Relaxed structures: I41/amd Sn(110) on P-3m1 Ni2In3(10-10)

7 cells of Sn(110) on 4 of Ni2In3(10-10), with [1-1-1] along [1-210]; the film is strained by +2.4% and −2.1% in the plane and +0.3% along its normal. The learned potential PET-MAD placed the film on the substrate, for up to three pairs of terminations. DFT then relaxed up to 6 Å on each side of the interface, with the rest of the substrate held and the rest of the film rigid, and the same atoms of each slab alone.

The interface (In48Ni32Sn42), relaxed in r2SCAN+rVV10:
122
Lattice="4.3771 0 0 0 21.0557 0 0 0 40.32" pbc="T T F"
In 2.192 4.986 7.074
In 2.192 10.25 7.074
In 2.192 15.514 7.074
In 2.192 20.778 7.074
In 4.375 1.887 8.23
In 4.375 7.151 8.23
In 4.375 12.415 8.23
In 4.375 17.679 8.23
Ni 0.003 4.534 8.353
Ni 0.003 9.798 8.353
Ni 0.003 15.062 8.353
Ni 0.003 20.326 8.353
Ni 2.189 0.733 9.614
Ni 2.189 5.997 9.614
Ni 2.189 11.26 9.614
Ni 2.189 16.524 9.614
In 2.189 3.367 9.669
In 2.189 8.63 9.669
In 2.189 13.894 9.669
In 2.189 19.158 9.669
In 0.001 0.034 10.867
In 0.001 5.298 10.867
In 0.001 10.562 10.867
In 0.001 15.825 10.867
Ni 2.19 4.503 12.15
Ni 2.19 9.767 12.15
Ni 2.19 15.031 12.15
Ni 2.19 20.295 12.15
In 2.187 1.847 12.158
In 2.187 7.111 12.158
In 2.187 12.375 12.158
In 2.187 17.639 12.158
Ni 0 0.744 13.395
In 0 3.402 13.395
Ni 0 6.008 13.395
In 0 8.666 13.395
Ni 0 11.272 13.395
In 0 13.93 13.395
Ni 0 16.536 13.395
In 0 19.194 13.395
In 2.189 0 14.658
In 2.189 5.264 14.658
In 2.189 10.528 14.658
In 2.189 15.792 14.658
In 0 1.862 15.922
Ni 0 4.52 15.922
In 0 7.126 15.922
Ni 0 9.784 15.922
In 0 12.39 15.922
Ni 0 15.048 15.922
In 0 17.654 15.922
Ni 0 20.312 15.922
Ni 2.186 0.751 17.177
In 2.188 3.405 17.189
Ni 2.183 6.004 17.171
In 2.193 8.677 17.165
Ni 2.197 11.276 17.167
In 2.188 13.937 17.172
Ni 2.187 16.543 17.164
In 2.188 19.209 17.178
In 4.377 0.02 18.441
In 0.012 10.557 18.421
In 4.375 15.812 18.428
In 4.369 5.25 18.454
In 2.205 7.09 19.646
In 2.149 1.832 19.715
Ni 2.223 9.775 19.731
In 2.177 12.346 19.693
Ni 2.181 15.029 19.702
In 2.194 17.626 19.667
Ni 2.161 4.504 19.781
Ni 2.209 20.303 19.775
In 0.064 8.665 20.794
In 4.35 13.919 20.84
In 4.314 3.395 20.934
In 0.038 19.187 20.875
Ni 4.348 0.752 21.022
Ni 4.371 11.284 20.984
Ni 4.345 16.534 21.027
Ni 4.293 6.008 21.067
Sn 2.13 15.643 22.238
Sn 2.053 5.24 22.321
Sn 2.294 10.235 22.362
Sn 2.216 20.891 22.361
Sn 3.939 7.405 23.363
Sn 0.219 12.313 23.365
Sn 4.069 17.717 23.429
Sn 0.126 1.787 23.488
Sn 2.344 3.426 24.665
Sn 2.495 13.673 24.835
Sn 3.996 20.295 25.115
Sn 0.314 9.925 25.178
Sn 1.698 16.548 25.195
Sn 1.704 6.714 25.348
Sn 3.887 5.419 27.039
Sn 1.855 20.931 27.038
Sn 0.779 2.683 27.136
Sn 2.56 9.033 27.064
Sn 0.007 14.914 27.126
Sn 1.352 12.007 27.154
Sn 3.236 18.029 27.193
Sn 2.898 2.803 29.162
Sn 1.647 5.81 29.162
Sn 0.397 8.818 29.162
Sn 3.523 11.826 29.162
Sn 2.272 14.834 29.162
Sn 1.022 17.842 29.162
Sn 4.148 20.85 29.162
Sn 1.342 1.299 31.297
Sn 0.091 4.307 31.297
Sn 3.218 7.315 31.297
Sn 1.967 10.323 31.297
Sn 0.717 13.331 31.297
Sn 3.843 16.339 31.297
Sn 2.592 19.347 31.297
Sn 3.531 1.298 33.297
Sn 2.28 4.306 33.297
Sn 1.03 7.314 33.297
Sn 4.156 10.322 33.297
Sn 2.906 13.329 33.297
Sn 1.655 16.337 33.297
Sn 0.404 19.345 33.297

The strained slab of I41/amd Sn(110) alone (Sn42), relaxed in r2SCAN+rVV10:
42
Lattice="4.3771 0 0 0 21.0557 0 0 0 24" pbc="T T F"
Sn 1.49 1.909 6.856
Sn 0.237 4.919 6.857
Sn 3.364 7.925 6.857
Sn 2.113 10.933 6.855
Sn 0.859 13.939 6.854
Sn 3.989 16.944 6.855
Sn 2.74 19.959 6.857
Sn 3.746 1.153 8.783
Sn 2.494 4.16 8.782
Sn 1.243 7.17 8.784
Sn 4.37 10.177 8.781
Sn 3.116 13.186 8.78
Sn 1.868 16.19 8.781
Sn 0.618 19.197 8.779
Sn 1.932 0.12 10.954
Sn 0.683 3.13 10.957
Sn 3.809 6.137 10.957
Sn 2.558 9.148 10.956
Sn 1.307 12.154 10.956
Sn 0.057 15.161 10.956
Sn 3.183 18.169 10.955
Sn 2.899 2.598 12.996
Sn 1.649 5.606 12.996
Sn 0.398 8.614 12.996
Sn 3.525 11.621 12.996
Sn 2.274 14.63 12.996
Sn 1.023 17.637 12.996
Sn 4.15 20.645 12.996
Sn 1.343 1.094 15.132
Sn 0.093 4.102 15.132
Sn 3.219 7.11 15.132
Sn 1.969 10.118 15.132
Sn 0.718 13.126 15.132
Sn 3.845 16.134 15.132
Sn 2.594 19.142 15.132
Sn 3.532 1.093 17.132
Sn 2.282 4.101 17.132
Sn 1.031 7.109 17.132
Sn 4.158 10.117 17.132
Sn 2.907 13.125 17.132
Sn 1.657 16.133 17.132
Sn 0.406 19.141 17.132

The interface (In48Ni32Sn42), relaxed in r2SCAN+rVV10:
122
Lattice="4.3771 0 0 0 21.0557 0 0 0 40.32" pbc="T T F"
In 2.188 1.731 7.13
In 2.188 6.995 7.13
In 2.188 12.258 7.13
In 2.188 17.522 7.13
Ni 2.191 4.425 7.373
Ni 2.191 9.689 7.373
Ni 2.191 14.953 7.373
Ni 2.191 20.217 7.373
In 0.001 3.393 8.241
In 0.001 8.656 8.241
In 0.001 13.92 8.241
In 0.001 19.184 8.241
Ni 4.375 0.707 8.36
Ni 4.375 5.971 8.36
Ni 4.375 11.235 8.36
Ni 4.375 16.499 8.36
In 2.189 -0.001 9.716
In 2.189 5.263 9.716
In 2.189 10.527 9.716
In 2.189 15.791 9.716
In 4.376 1.867 10.863
Ni 0.002 4.497 10.942
In 4.376 7.131 10.863
Ni 0.002 9.76 10.942
In 4.376 12.395 10.863
Ni 0.002 15.024 10.942
In 4.376 17.659 10.863
Ni 0.002 20.288 10.942
Ni 2.189 0.744 12.183
In 2.189 3.402 12.183
Ni 2.189 6.008 12.183
In 2.189 8.666 12.183
Ni 2.189 11.272 12.183
In 2.189 13.93 12.183
Ni 2.189 16.536 12.183
In 2.189 19.194 12.183
In 0 0 13.447
In 0 5.264 13.447
In 0 10.528 13.447
In 0 15.792 13.447
In 2.189 1.862 14.71
Ni 2.189 4.52 14.71
In 2.189 7.126 14.71
Ni 2.189 9.784 14.71
In 2.189 12.39 14.71
Ni 2.189 15.048 14.71
In 2.189 17.654 14.71
Ni 2.189 20.312 14.71
In 4.375 19.195 15.932
Ni 4.376 0.747 15.952
In 0 3.415 15.962
Ni 4.373 6.015 15.966
In 0.003 8.684 15.991
Ni 0.005 11.289 15.98
In 0.001 13.938 15.998
Ni 0.004 16.534 15.96
In 2.182 5.237 17.238
In 2.197 15.789 17.217
In 2.182 20.98 17.192
In 2.195 10.581 17.251
In 4.372 1.846 18.439
In 0.015 17.694 18.432
Ni 4.365 4.503 18.529
In 4.372 7.11 18.49
Ni 0.002 9.805 18.541
In 0.026 12.413 18.545
Ni 4.364 20.306 18.473
Ni 0.011 15.09 18.607
Ni 2.235 0.684 19.592
Ni 2.162 6.035 19.716
In 2.207 8.694 19.689
Ni 2.158 16.574 19.672
In 2.153 3.293 19.802
Ni 2.253 11.335 19.844
In 2.196 14.002 19.768
In 2.216 19.17 19.887
In 0.095 0.081 20.948
In 4.316 5.092 21.054
In 0.093 10.502 21.092
In 4.31 16.265 21.092
Sn 1.964 6.9 22.213
Sn 2.365 12.335 22.321
Sn 2.099 15.313 22.848
Sn 0.569 18.702 22.815
Sn 2.268 3.764 22.874
Sn 4.111 8.645 23.271
Sn 3.666 1.121 23.403
Sn 0.247 12.125 24.374
Sn 2.755 18.21 24.766
Sn 1.52 0.012 25.005
Sn 3.423 6.075 24.997
Sn 1.909 9.618 25.134
Sn 4.21 15.082 25.07
Sn 0.384 3.323 25.212
Sn 2.728 1.99 27.008
Sn 2.182 14.022 27.027
Sn 1.003 17.107 26.985
Sn 4.018 19.946 27.048
Sn 1.558 5.265 27.148
Sn 0.278 8.07 27.064
Sn 3.406 11.218 27.085
Sn 0.619 1.866 29.117
Sn 3.745 4.874 29.117
Sn 2.495 7.882 29.117
Sn 1.244 10.89 29.117
Sn 4.37 13.898 29.117
Sn 3.12 16.906 29.117
Sn 1.869 19.914 29.117
Sn 3.44 0.363 31.252
Sn 2.189 3.371 31.252
Sn 0.939 6.379 31.252
Sn 4.065 9.386 31.252
Sn 2.814 12.395 31.252
Sn 1.564 15.402 31.252
Sn 0.313 18.41 31.252
Sn 1.252 0.361 33.253
Sn 0.001 3.369 33.253
Sn 3.128 6.377 33.253
Sn 1.877 9.385 33.253
Sn 0.626 12.393 33.253
Sn 3.753 15.401 33.253
Sn 2.502 18.409 33.253
